Relaxed structures from a DFT study of these cases:
- MoCl5 adsorbed on a full inhibitor layer of butylamine (bound by BuNH2 → C4H10N* + ½ H2; 6.1 per nm²) on bare W(110)
- the reaction [C4H10N]* + MoCl5 → Cl* + [C4H10N]MoCl4 at a full inhibitor layer of butylamine (bound by BuNH2 → C4H10N* + ½ H2; 6.1 per nm²) on bare W(110)
- the reaction MoCl5 → MoCl4* + Cl* at a full inhibitor layer of butylamine (bound by BuNH2 → C4H10N* + ½ H2; 6.1 per nm²) on bare W(110)
- MoCl5 adsorbed on a full inhibitor layer of butylamine (bound by BuNH2 → C4H10N* + ½ H2; 6.1 per nm²), less one molecule per cell, on bare W(110)
- the reaction [C4H10N]* + MoCl5 → Cl* + [C4H10N]MoCl4* at a full inhibitor layer of butylamine (bound by BuNH2 → C4H10N* + ½ H2; 6.1 per nm²), less one molecule per cell, on bare W(110)
- the reaction MoCl5 → MoCl5* (between the inhibitors) at a full inhibitor layer of butylamine (bound by BuNH2 → C4H10N* + ½ H2; 6.1 per nm²), less one molecule per cell, on bare W(110)
- the reaction MoCl5 → MoCl4* + Cl* at a full inhibitor layer of butylamine (bound by BuNH2 → C4H10N* + ½ H2; 6.1 per nm²), less one molecule per cell, on bare W(110)

They can include metastable forms and reference structures, such as a clean host or a free molecule. Learned potentials proposed many of the starting structures, and made any amorphous part.

A slab (C32Cl5H80MoN8W84, net moment 1.1 μB), relaxed in r2SCAN+rVV10 with the first 42 atoms held:
210
Lattice="12.9382 0 0 -5.9863 11.47 0 0 0 30" pbc="T T F"
W 3.862 0.273 6
W 11.586 0.819 6
W 6.373 1.365 6
W 1.159 1.912 6
W 8.883 2.458 6
W 3.669 3.004 6
W -1.545 3.55 6
W 6.179 4.096 6
W 0.965 4.643 6
W 8.69 5.189 6
W 3.476 5.735 6
W -1.738 6.281 6
W 5.986 6.827 6
W 0.772 7.374 6
W 8.497 7.92 6
W 3.283 8.466 6
W -1.931 9.012 6
W 5.793 9.558 6
W 0.579 10.104 6
W -4.635 10.651 6
W 3.09 11.197 6
W 0 0 8.235
W 7.724 0.546 8.235
W 2.51 1.092 8.235
W 10.235 1.639 8.235
W 5.021 2.185 8.235
W -0.193 2.731 8.235
W 7.531 3.277 8.235
W 2.317 3.823 8.235
W 10.042 4.37 8.235
W 4.828 4.916 8.235
W -0.386 5.462 8.235
W 7.338 6.008 8.235
W 2.124 6.554 8.235
W -3.09 7.101 8.235
W 4.635 7.647 8.235
W -0.579 8.193 8.235
W 7.145 8.739 8.235
W 1.931 9.285 8.235
W -3.283 9.832 8.235
W 4.441 10.378 8.235
W -0.772 10.924 8.235
W 5.79 9.554 10.43
W 3.857 0.267 10.496
W 11.603 0.84 10.495
W 6.356 1.351 10.475
W 1.172 1.937 10.469
W 8.884 2.459 10.474
W 3.679 3 10.462
W -1.551 3.533 10.471
W 6.172 4.095 10.481
W 0.962 4.645 10.47
W 8.69 5.177 10.473
W 3.479 5.762 10.481
W -1.748 6.273 10.479
W 5.999 6.836 10.461
W 0.766 7.376 10.455
W 8.491 7.909 10.467
W 3.279 8.47 10.469
W -1.943 9.015 10.503
W 0.571 10.091 10.458
W -4.632 10.654 10.5
W 3.096 11.215 10.45
W -0.387 5.411 12.523
W 1.872 9.28 12.532
W 0.032 0.031 12.578
W 7.673 0.524 12.617
W 2.336 3.867 12.615
W 4.908 4.927 12.64
W -3.075 6.98 12.647
W 4.624 7.781 12.64
W 2.505 1.164 12.743
W 10.282 1.578 12.688
W 5.059 2.268 12.699
W 7.593 3.169 12.661
W 10.051 4.293 12.697
W 7.353 6.025 12.657
W -0.596 8.145 12.688
W 7.115 8.714 12.682
W -3.385 9.773 12.71
W 4.416 10.414 12.651
W -0.798 10.888 12.723
W 2.172 6.61 12.751
W -0.166 2.749 12.859
N 0.767 11.049 14.334
N 10.238 0.199 14.419
N 8.917 3.44 14.392
N 6.166 5.352 14.366
N -1.699 7.29 14.37
N 3.483 7.465 14.382
N 8.28 8.836 14.438
H 0.82 10.04 14.539
Cl -2.484 11.138 14.48
H -1.449 6.338 14.634
H 9.16 2.495 14.696
H 6.36 4.417 14.724
H 8.612 7.907 14.697
H 9.327 0.036 14.841
Cl 2.203 5.08 14.797
H 3.81 6.651 14.893
H 12.205 0.414 15.03
Mo 2.039 2.705 15.045
N -0.038 3.036 15.029
H 2.721 9.336 14.951
Cl 4.666 2.503 15.121
H 5.731 7.204 15.236
H -1.618 4.33 15.397
H 8.368 5.181 15.403
C 3.182 8.454 15.424
H -5.267 10.569 15.359
C 11.241 0.155 15.491
H 6.774 1.323 15.486
H -0.433 2.206 15.458
H -0.045 5.084 15.489
H -2.118 9.022 15.489
C 6.876 0.252 15.646
C 8.804 4.214 15.644
C 6.086 6.223 15.557
C -1.751 8.013 15.654
C -4.858 9.614 15.666
C -0.601 4.187 15.77
H 4.13 8.822 15.845
H 5.361 10.595 15.844
H 7.099 6.399 15.937
H 7.896 0.083 16.021
H 9.797 4.431 16.042
H -0.729 8.111 16.045
H -3.886 9.841 16.11
H 1.28 7.801 16.199
H 4.221 5.457 16.347
H 10.564 2.018 16.353
H -3.631 7.23 16.381
H 6.201 8.856 16.423
H -1.108 11.446 16.387
Cl 1.577 0.924 16.539
H 7 3.328 16.459
C 2.308 7.936 16.558
C 10.987 1.063 16.691
C 8.043 3.495 16.747
C 5.241 5.646 16.683
C -2.592 7.314 16.712
C -0.089 11.246 16.711
H -2.242 6.285 16.835
C 7.223 9.018 16.778
H -0.001 10.159 16.841
H 8.475 2.499 16.898
H 2.653 6.943 16.866
H 5.607 4.655 16.957
H 11.962 1.298 17.127
H 7.603 8.034 17.064
Cl 2.736 3.568 17.332
C -0.575 4.03 17.3
H 2.101 9.889 17.431
H 9.083 0.427 17.516
H 0.061 3.176 17.548
H 4.893 7.541 17.613
H -1.581 3.79 17.665
H 0.966 5.456 17.704
C 10.136 0.464 17.804
C 2.356 8.876 17.754
H 6.781 10.882 17.761
H 6.079 1.567 17.854
H 7.779 5.307 17.859
H -0.649 6.117 17.899
C 5.228 6.545 17.911
H -2.923 9.058 17.922
C 6.096 0.489 18.041
C 8.124 4.286 18.047
C -2.518 8.049 18.044
C 7.214 9.916 18.02
H 4.459 10.897 17.957
C -0.037 5.229 18.073
H 3.389 8.931 18.111
H 9.178 4.382 18.335
H 6.252 6.681 18.27
H -1.466 8.187 18.308
H -4.692 10.143 18.302
H 7.082 0.258 18.462
H 4.023 0.424 18.648
H 0.411 8.425 18.587
H 3.324 5.915 18.748
H 6.274 3.584 18.934
C 1.454 8.465 18.905
C 5.003 0.143 19.044
H 9.984 2.276 18.994
H 8.666 7.148 18.953
H 5.428 9.165 19.027
C 10.28 1.231 19.111
C 4.361 6.047 19.058
C 7.33 3.682 19.195
C -3.221 7.33 19.185
C 6.483 9.356 19.234
H 1.722 7.477 19.28
H -0.995 10.542 19.26
H 11.321 1.222 19.448
H 4.698 5.076 19.422
H -2.754 6.362 19.381
H 7.698 2.687 19.45
C 0.025 4.926 19.563
H 6.92 8.418 19.582
H 1.522 9.173 19.734
H 0.728 4.11 19.75
H 9.664 0.796 19.901
H -0.954 4.62 19.945
H 4.388 6.752 19.894
H 5.147 0.673 19.987
H 7.397 4.306 20.089
H 0.35 5.792 20.143
H -3.18 7.915 20.105
H 6.531 10.068 20.061

A slab (C28ClH70N7W84), relaxed in r2SCAN+rVV10 with the first 42 atoms held:
190
Lattice="12.9382 0 0 -5.9863 11.47 0 0 0 30" pbc="T T F"
W 3.862 0.273 6
W 11.586 0.819 6
W 6.373 1.365 6
W 1.159 1.912 6
W 8.883 2.458 6
W 3.669 3.004 6
W -1.545 3.55 6
W 6.179 4.096 6
W 0.965 4.643 6
W 8.69 5.189 6
W 3.476 5.735 6
W -1.738 6.281 6
W 5.986 6.827 6
W 0.772 7.374 6
W 8.497 7.92 6
W 3.283 8.466 6
W -1.931 9.012 6
W 5.793 9.558 6
W 0.579 10.104 6
W -4.635 10.651 6
W 3.09 11.197 6
W 0 0 8.235
W 7.724 0.546 8.235
W 2.51 1.092 8.235
W 10.235 1.639 8.235
W 5.021 2.185 8.235
W -0.193 2.731 8.235
W 7.531 3.277 8.235
W 2.317 3.823 8.235
W 10.042 4.37 8.235
W 4.828 4.916 8.235
W -0.386 5.462 8.235
W 7.338 6.008 8.235
W 2.124 6.554 8.235
W -3.09 7.101 8.235
W 4.635 7.647 8.235
W -0.579 8.193 8.235
W 7.145 8.739 8.235
W 1.931 9.285 8.235
W -3.283 9.832 8.235
W 4.441 10.378 8.235
W -0.772 10.924 8.235
W 1.158 1.928 10.438
W 3.097 11.207 10.45
W 3.848 0.257 10.486
W 11.584 0.81 10.467
W 6.368 1.362 10.467
W 8.889 2.462 10.479
W 3.674 3.015 10.457
W -1.541 3.545 10.462
W 6.188 4.109 10.473
W 0.978 4.657 10.465
W 8.694 5.191 10.484
W 3.481 5.751 10.481
W -1.745 6.277 10.484
W 5.994 6.836 10.5
W 0.757 7.369 10.454
W 8.496 7.92 10.497
W 3.283 8.463 10.476
W -1.941 9.019 10.516
W 5.786 9.538 10.451
W 0.569 10.097 10.461
W -4.636 10.643 10.501
W 1.886 9.279 12.524
W 0.001 0.028 12.553
W 2.506 1.157 12.639
W 5.062 2.259 12.57
W -0.168 2.719 12.611
W 2.377 3.843 12.616
W -0.331 5.391 12.578
W 7.658 0.557 12.65
W 10.278 1.586 12.666
W 7.611 3.218 12.662
W 10.085 4.308 12.704
W 4.88 4.87 12.678
W 7.345 6.053 12.691
W 2.139 6.534 12.704
W -3.05 7.001 12.674
W 4.593 7.755 12.687
W -0.573 8.176 12.694
W 7.12 8.721 12.723
W 4.398 10.393 12.68
W -3.362 9.84 12.752
W -0.767 10.894 12.763
N 10.256 0.252 14.412
N 8.948 3.562 14.418
N 6.177 5.27 14.387
N 3.315 7.167 14.386
N -1.683 7.372 14.404
N 0.618 11.463 14.437
N -4.592 9.05 14.466
Cl -2.535 11.406 14.574
H 6.468 4.331 14.664
H -1.391 6.445 14.717
H 9.18 2.626 14.75
H 3.605 6.295 14.82
H 8.665 8.129 14.762
H 9.363 0.06 14.86
H 0.886 10.591 14.886
H 12.193 0.744 14.991
H 2.424 8.951 15.039
H 5.479 1.625 15.18
H 8.672 5.429 15.327
H 5.505 6.957 15.436
H -2.215 9.142 15.388
H -5.271 10.782 15.423
C 11.294 0.31 15.451
C 6.298 0.962 15.507
C 2.908 8.058 15.476
C 9.064 4.444 15.6
C -1.668 8.229 15.605
H 7.156 1.626 15.673
C 5.908 5.967 15.653
C -4.852 9.811 15.694
H 10.129 4.594 15.831
H -0.635 8.537 15.826
H 5.544 10.76 15.769
H 1.043 7.106 15.935
H 3.796 8.436 16.01
H 4.015 4.986 16.068
H 6.852 6.134 16.185
H 6.203 8.911 16.235
H -3.908 10.026 16.207
H 10.662 2.146 16.391
C 1.972 7.367 16.457
H 7.296 3.793 16.641
C 4.982 5.16 16.559
H -3.285 7.253 16.632
H -0.878 11.046 16.647
C 10.915 1.118 16.679
H 5.398 4.154 16.691
C 7.189 9.082 16.682
C 5.93 0.28 16.815
C 8.366 3.9 16.839
H 2.42 6.413 16.756
C -2.253 7.562 16.839
H 7.607 8.086 16.877
H 8.818 0.685 17.003
H 8.733 2.89 17.053
H -1.701 6.638 17.059
H 0.801 11.153 17.154
H 11.802 1.2 17.316
H 1.047 9.046 17.434
H 3.913 10.85 17.437
C 9.783 0.471 17.477
H 4.715 1.886 17.558
C 1.686 8.197 17.702
H 8.255 5.802 17.827
H 4.295 6.768 17.819
H -2.755 9.411 17.804
H 6.688 10.84 17.815
C 5.552 1.27 17.908
C 4.781 5.794 17.928
C -2.214 8.491 18.047
C 7.061 9.829 18.004
H 6.39 1.955 18.078
C 8.582 4.782 18.062
H 2.623 8.632 18.074
H -1.18 8.797 18.231
H 9.656 4.857 18.267
H 2.99 4.678 18.432
H 5.76 6.002 18.374
H -4.882 9.955 18.445
H 0.139 6.873 18.451
H 5.139 9.012 18.593
C 1.035 7.382 18.812
C 9.758 0.922 18.93
C 3.971 4.902 18.859
H 9.766 2.012 19
H 4.477 3.947 19.02
C 6.148 9.126 18.999
H 6.778 4.202 19.117
H -1.694 11.423 19.081
C 5.176 0.583 19.213
H 1.721 6.616 19.177
H -3.852 7.613 19.167
H 6.519 8.124 19.232
C 7.85 4.295 19.305
C -2.8 7.876 19.309
H 8.875 0.555 19.458
H 10.643 0.556 19.457
H 8.208 3.315 19.625
H -2.267 6.963 19.587
H 0.002 11.41 19.564
H 0.746 8.007 19.66
H 3.817 5.367 19.835
H 6.071 9.679 19.937
H 4.957 1.305 20.002
H 7.983 4.987 20.14
H -2.742 8.567 20.153
